Relaxed crystal structures

LiCo15(TeO3)8F16 (P1), relaxed in r2SCAN+U:
{"group": "P1", "cell": {"a": 7.428, "b": 10.2, "c": 10.552, "alpha": 90.26, "beta": 90.16, "gamma": 90.22}, "sites": [["Li", "1a", 0.076, 0.0642, 0.1264], ["Co", "1a", 0.0869, 0.0683, 0.6198], ["Co", "1a", 0.409, 0.9332, 0.3689], ["Co", "1a", 0.4158, 0.9339, 0.8734], ["Co", "1a", 0.9131, 0.567, 0.3787], ["Co", "1a", 0.9163, 0.5667, 0.8813], ["Co", "1a", 0.5881, 0.4307, 0.1297], ["Co", "1a", 0.5889, 0.4342, 0.6297], ["Co", "1a", 0.9149, 0.9354, 0.3736], ["Co", "1a", 0.9202, 0.9366, 0.8812], ["Co", "1a", 0.5855, 0.0648, 0.1288], ["Co", "1a", 0.5847, 0.0676, 0.6268], ["Co", "1a", 0.0901, 0.4315, 0.122], ["Co", "1a", 0.0883, 0.4331, 0.6216], ["Co", "1a", 0.4141, 0.5664, 0.3716], ["Co", "1a", 0.4143, 0.5671, 0.8732], ["Te", "1a", 0.2992, 0.2496, 0.3385], ["Te", "1a", 0.3013, 0.2495, 0.8438], ["Te", "1a", 0.1975, 0.7536, 0.0901], ["Te", "1a", 0.1987, 0.7514, 0.5907], ["Te", "1a", 0.6972, 0.7488, 0.159], ["Te", "1a", 0.6992, 0.755, 0.6593], ["Te", "1a", 0.8001, 0.2497, 0.4079], ["Te", "1a", 0.7985, 0.2498, 0.9042], ["O", "1a", 0.1468, 0.2539, 0.1962], ["O", "1a", 0.1437, 0.2495, 0.6997], ["O", "1a", 0.3553, 0.7499, 0.448], ["O", "1a", 0.3554, 0.7501, 0.9473], ["O", "1a", 0.8521, 0.749, 0.3037], ["O", "1a", 0.8561, 0.7655, 0.8082], ["O", "1a", 0.6467, 0.2477, 0.0492], ["O", "1a", 0.6476, 0.2502, 0.5541], ["O", "1a", 0.0465, 0.6131, 0.0421], ["O", "1a", 0.039, 0.617, 0.5438], ["O", "1a", 0.4631, 0.3831, 0.2941], ["O", "1a", 0.4573, 0.3843, 0.7921], ["O", "1a", 0.9572, 0.1166, 0.4587], ["O", "1a", 0.953, 0.11, 0.949], ["O", "1a", 0.5372, 0.8809, 0.2069], ["O", "1a", 0.5355, 0.8845, 0.7066], ["O", "1a", 0.9571, 0.3845, 0.4589], ["O", "1a", 0.9626, 0.3788, 0.9563], ["O", "1a", 0.5385, 0.6147, 0.2071], ["O", "1a", 0.55, 0.6186, 0.7128], ["O", "1a", 0.0292, 0.877, 0.0356], ["O", "1a", 0.0399, 0.8842, 0.5416], ["O", "1a", 0.4595, 0.116, 0.2917], ["O", "1a", 0.4589, 0.1165, 0.7913], ["F", "1a", 0.1628, 0.5445, 0.2884], ["F", "1a", 0.1616, 0.5453, 0.7883], ["F", "1a", 0.3421, 0.4558, 0.0361], ["F", "1a", 0.3391, 0.4612, 0.5402], ["F", "1a", 0.8334, 0.0386, 0.2111], ["F", "1a", 0.8374, 0.0346, 0.716], ["F", "1a", 0.6604, 0.9571, 0.4635], ["F", "1a", 0.6719, 0.9516, 0.9603], ["F", "1a", 0.8383, 0.4583, 0.2119], ["F", "1a", 0.8406, 0.4608, 0.7154], ["F", "1a", 0.6624, 0.5452, 0.4659], ["F", "1a", 0.6672, 0.5409, 0.9621], ["F", "1a", 0.1606, 0.9532, 0.2857], ["F", "1a", 0.1566, 0.9571, 0.7913], ["F", "1a", 0.3428, 0.0337, 0.0335], ["F", "1a", 0.3358, 0.0423, 0.5376]]}

Co15Cr(TeO3)8F16 (P1), relaxed in r2SCAN+U:
{"group": "P1", "cell": {"a": 7.478, "b": 10.221, "c": 10.593, "alpha": 90.03, "beta": 90.38, "gamma": 89.92}, "sites": [["Cr", "1a", 0.0865, 0.0665, 0.124], ["Co", "1a", 0.0871, 0.0666, 0.6213], ["Co", "1a", 0.4106, 0.9335, 0.3715], ["Co", "1a", 0.4189, 0.9328, 0.8691], ["Co", "1a", 0.9118, 0.5661, 0.3791], ["Co", "1a", 0.9133, 0.567, 0.8787], ["Co", "1a", 0.5867, 0.4329, 0.1288], ["Co", "1a", 0.5865, 0.4334, 0.629], ["Co", "1a", 0.9087, 0.9322, 0.3818], ["Co", "1a", 0.9168, 0.9341, 0.8786], ["Co", "1a", 0.5845, 0.0656, 0.1292], ["Co", "1a", 0.5876, 0.0667, 0.6279], ["Co", "1a", 0.0865, 0.4352, 0.1209], ["Co", "1a", 0.0867, 0.4336, 0.6213], ["Co", "1a", 0.4127, 0.5666, 0.3708], ["Co", "1a", 0.4137, 0.5663, 0.871], ["Te", "1a", 0.3005, 0.2512, 0.3418], ["Te", "1a", 0.3037, 0.2492, 0.8394], ["Te", "1a", 0.2016, 0.7499, 0.0906], ["Te", "1a", 0.199, 0.7493, 0.5905], ["Te", "1a", 0.6947, 0.7505, 0.161], ["Te", "1a", 0.6996, 0.7493, 0.6594], ["Te", "1a", 0.8004, 0.2501, 0.4092], ["Te", "1a", 0.8019, 0.251, 0.9101], ["O", "1a", 0.144, 0.2514, 0.1979], ["O", "1a", 0.1479, 0.2502, 0.6957], ["O", "1a", 0.3508, 0.7499, 0.4461], ["O", "1a", 0.3535, 0.7494, 0.9466], ["O", "1a", 0.8477, 0.7495, 0.3061], ["O", "1a", 0.8549, 0.7502, 0.8033], ["O", "1a", 0.6509, 0.2499, 0.0548], ["O", "1a", 0.6461, 0.2504, 0.5523], ["O", "1a", 0.0405, 0.6189, 0.0415], ["O", "1a", 0.0403, 0.6165, 0.542], ["O", "1a", 0.4578, 0.3833, 0.2916], ["O", "1a", 0.4595, 0.3838, 0.7917], ["O", "1a", 0.9573, 0.1164, 0.4588], ["O", "1a", 0.9624, 0.1188, 0.9588], ["O", "1a", 0.5302, 0.8804, 0.2072], ["O", "1a", 0.5422, 0.8831, 0.7069], ["O", "1a", 0.9586, 0.3833, 0.4581], ["O", "1a", 0.9597, 0.3848, 0.9581], ["O", "1a", 0.5397, 0.6151, 0.2077], ["O", "1a", 0.5421, 0.6165, 0.7085], ["O", "1a", 0.046, 0.8867, 0.0435], ["O", "1a", 0.041, 0.8832, 0.5428], ["O", "1a", 0.4533, 0.116, 0.291], ["O", "1a", 0.462, 0.1173, 0.7891], ["F", "1a", 0.1606, 0.542, 0.288], ["F", "1a", 0.1619, 0.5419, 0.7878], ["F", "1a", 0.3375, 0.458, 0.0375], ["F", "1a", 0.3377, 0.4591, 0.5377], ["F", "1a", 0.8193, 0.0331, 0.2217], ["F", "1a", 0.8395, 0.0419, 0.7124], ["F", "1a", 0.6584, 0.9573, 0.4638], ["F", "1a", 0.6698, 0.956, 0.9617], ["F", "1a", 0.8383, 0.459, 0.2119], ["F", "1a", 0.8385, 0.458, 0.712], ["F", "1a", 0.6609, 0.541, 0.4624], ["F", "1a", 0.6621, 0.5419, 0.9625], ["F", "1a", 0.1571, 0.9607, 0.288], ["F", "1a", 0.1638, 0.9589, 0.7877], ["F", "1a", 0.3542, 0.041, 0.0275], ["F", "1a", 0.337, 0.0421, 0.5369]]}

Co15Cr(TeO3)8F16 (P1), relaxed in r2SCAN+U:
{"group": "P1", "cell": {"a": 9.187, "b": 10.219, "c": 10.593, "alpha": 90.06, "beta": 125.53, "gamma": 89.92}, "sites": [["Cr", "1a", 0.0877, 0.0668, 0.167], ["Co", "1a", 0.0872, 0.0665, 0.665], ["Co", "1a", 0.414, 0.9336, 0.5782], ["Co", "1a", 0.4155, 0.9327, 0.0778], ["Co", "1a", 0.9124, 0.5662, 0.3349], ["Co", "1a", 0.9131, 0.567, 0.8355], ["Co", "1a", 0.5865, 0.4337, 0.422], ["Co", "1a", 0.5865, 0.4326, 0.9223], ["Co", "1a", 0.9121, 0.932, 0.3368], ["Co", "1a", 0.9137, 0.9344, 0.8362], ["Co", "1a", 0.5898, 0.0665, 0.4233], ["Co", "1a", 0.5833, 0.0657, 0.9206], ["Co", "1a", 0.0865, 0.435, 0.1642], ["Co", "1a", 0.0866, 0.4337, 0.6642], ["Co", "1a", 0.4133, 0.567, 0.5778], ["Co", "1a", 0.4131, 0.566, 0.0774], ["Te", "1a", 0.3023, 0.2507, 0.4921], ["Te", "1a", 0.3015, 0.2496, 0.991], ["Te", "1a", 0.2008, 0.7502, 0.1912], ["Te", "1a", 0.1998, 0.7493, 0.6905], ["Te", "1a", 0.6962, 0.7498, 0.008], ["Te", "1a", 0.6988, 0.7499, 0.5099], ["Te", "1a", 0.8015, 0.2498, 0.3104], ["Te", "1a", 0.8001, 0.2516, 0.8093], ["O", "1a", 0.1463, 0.251, 0.2699], ["O", "1a", 0.1462, 0.2503, 0.7694], ["O", "1a", 0.3528, 0.7502, 0.6229], ["O", "1a", 0.3521, 0.7491, 0.1227], ["O", "1a", 0.8502, 0.7491, 0.2293], ["O", "1a", 0.853, 0.7505, 0.7316], ["O", "1a", 0.6471, 0.2498, 0.8766], ["O", "1a", 0.6493, 0.2505, 0.3785], ["O", "1a", 0.0398, 0.6191, 0.0622], ["O", "1a", 0.0411, 0.6165, 0.5619], ["O", "1a", 0.4583, 0.384, 0.5204], ["O", "1a", 0.4586, 0.3831, 0.0213], ["O", "1a", 0.9595, 0.1166, 0.4382], ["O", "1a", 0.9588, 0.1186, 0.9377], ["O", "1a", 0.5418, 0.8835, 0.4798], ["O", "1a", 0.5321, 0.8802, 0.9717], ["O", "1a", 0.9599, 0.3834, 0.4373], ["O", "1a", 0.9586, 0.3847, 0.9377], ["O", "1a", 0.5409, 0.6167, 0.4789], ["O", "1a", 0.541, 0.615, 0.9783], ["O", "1a", 0.0449, 0.887, 0.0661], ["O", "1a", 0.0425, 0.8833, 0.564], ["O", "1a", 0.4574, 0.1166, 0.5191], ["O", "1a", 0.458, 0.1166, 0.0192], ["F", "1a", 0.1615, 0.5425, 0.3682], ["F", "1a", 0.1612, 0.5415, 0.8687], ["F", "1a", 0.3371, 0.4591, 0.2064], ["F", "1a", 0.338, 0.458, 0.7063], ["F", "1a", 0.8221, 0.0339, 0.131], ["F", "1a", 0.8388, 0.0417, 0.6324], ["F", "1a", 0.6652, 0.9539, 0.296], ["F", "1a", 0.6626, 0.9588, 0.7937], ["F", "1a", 0.8386, 0.4578, 0.1311], ["F", "1a", 0.8382, 0.4593, 0.6309], ["F", "1a", 0.6614, 0.5411, 0.2932], ["F", "1a", 0.6616, 0.5417, 0.793], ["F", "1a", 0.1609, 0.9594, 0.3689], ["F", "1a", 0.1609, 0.9586, 0.8688], ["F", "1a", 0.3535, 0.0403, 0.2075], ["F", "1a", 0.3374, 0.0432, 0.704]]}

Co15V(TeO3)8F16 (P1), relaxed in r2SCAN+U:
{"group": "P1", "cell": {"a": 7.445, "b": 10.245, "c": 10.593, "alpha": 89.91, "beta": 89.95, "gamma": 89.86}, "sites": [["V", "1a", 0.0851, 0.0626, 0.1244], ["Co", "1a", 0.0868, 0.0666, 0.621], ["Co", "1a", 0.4132, 0.9338, 0.3716], ["Co", "1a", 0.4132, 0.9332, 0.8705], ["Co", "1a", 0.9136, 0.5667, 0.3789], ["Co", "1a", 0.913, 0.5657, 0.8787], ["Co", "1a", 0.5875, 0.4336, 0.1292], ["Co", "1a", 0.587, 0.4334, 0.6288], ["Co", "1a", 0.9116, 0.9321, 0.3807], ["Co", "1a", 0.9126, 0.9328, 0.8779], ["Co", "1a", 0.5845, 0.0672, 0.1285], ["Co", "1a", 0.5866, 0.0668, 0.6289], ["Co", "1a", 0.0873, 0.4333, 0.1214], ["Co", "1a", 0.0868, 0.4336, 0.621], ["Co", "1a", 0.4141, 0.5674, 0.3713], ["Co", "1a", 0.4134, 0.5657, 0.8708], ["Te", "1a", 0.3027, 0.2524, 0.3428], ["Te", "1a", 0.3008, 0.25, 0.8402], ["Te", "1a", 0.1984, 0.7475, 0.0897], ["Te", "1a", 0.1987, 0.7495, 0.5909], ["Te", "1a", 0.6977, 0.7506, 0.1594], ["Te", "1a", 0.6985, 0.7496, 0.6593], ["Te", "1a", 0.8023, 0.2504, 0.4091], ["Te", "1a", 0.8014, 0.2501, 0.9088], ["O", "1a", 0.1467, 0.2549, 0.2006], ["O", "1a", 0.1469, 0.25, 0.6959], ["O", "1a", 0.3537, 0.7503, 0.4471], ["O", "1a", 0.3528, 0.7492, 0.9457], ["O", "1a", 0.8515, 0.7503, 0.3038], ["O", "1a", 0.8529, 0.7494, 0.8032], ["O", "1a", 0.6479, 0.2499, 0.0538], ["O", "1a", 0.6471, 0.2501, 0.5529], ["O", "1a", 0.0409, 0.6145, 0.0413], ["O", "1a", 0.0406, 0.6168, 0.5419], ["O", "1a", 0.4623, 0.3843, 0.2933], ["O", "1a", 0.459, 0.3831, 0.7914], ["O", "1a", 0.9598, 0.1162, 0.4575], ["O", "1a", 0.9598, 0.1161, 0.9556], ["O", "1a", 0.5387, 0.8839, 0.2076], ["O", "1a", 0.5408, 0.8833, 0.7079], ["O", "1a", 0.9596, 0.3835, 0.4583], ["O", "1a", 0.9593, 0.3828, 0.9581], ["O", "1a", 0.54, 0.6172, 0.2077], ["O", "1a", 0.5407, 0.6164, 0.7079], ["O", "1a", 0.0379, 0.8796, 0.0413], ["O", "1a", 0.0407, 0.8833, 0.5428], ["O", "1a", 0.4562, 0.1169, 0.2914], ["O", "1a", 0.4586, 0.1164, 0.7914], ["F", "1a", 0.1626, 0.5431, 0.2881], ["F", "1a", 0.1617, 0.5415, 0.7873], ["F", "1a", 0.3393, 0.458, 0.0376], ["F", "1a", 0.3384, 0.4593, 0.5379], ["F", "1a", 0.8353, 0.0407, 0.2134], ["F", "1a", 0.8378, 0.0418, 0.7119], ["F", "1a", 0.6613, 0.9585, 0.4625], ["F", "1a", 0.6614, 0.9582, 0.9624], ["F", "1a", 0.8381, 0.4592, 0.2129], ["F", "1a", 0.8382, 0.4581, 0.7122], ["F", "1a", 0.6624, 0.5426, 0.4628], ["F", "1a", 0.6618, 0.5415, 0.9622], ["F", "1a", 0.1611, 0.9556, 0.2887], ["F", "1a", 0.1618, 0.9573, 0.7871], ["F", "1a", 0.3376, 0.0438, 0.0348], ["F", "1a", 0.3381, 0.0416, 0.5376]]}
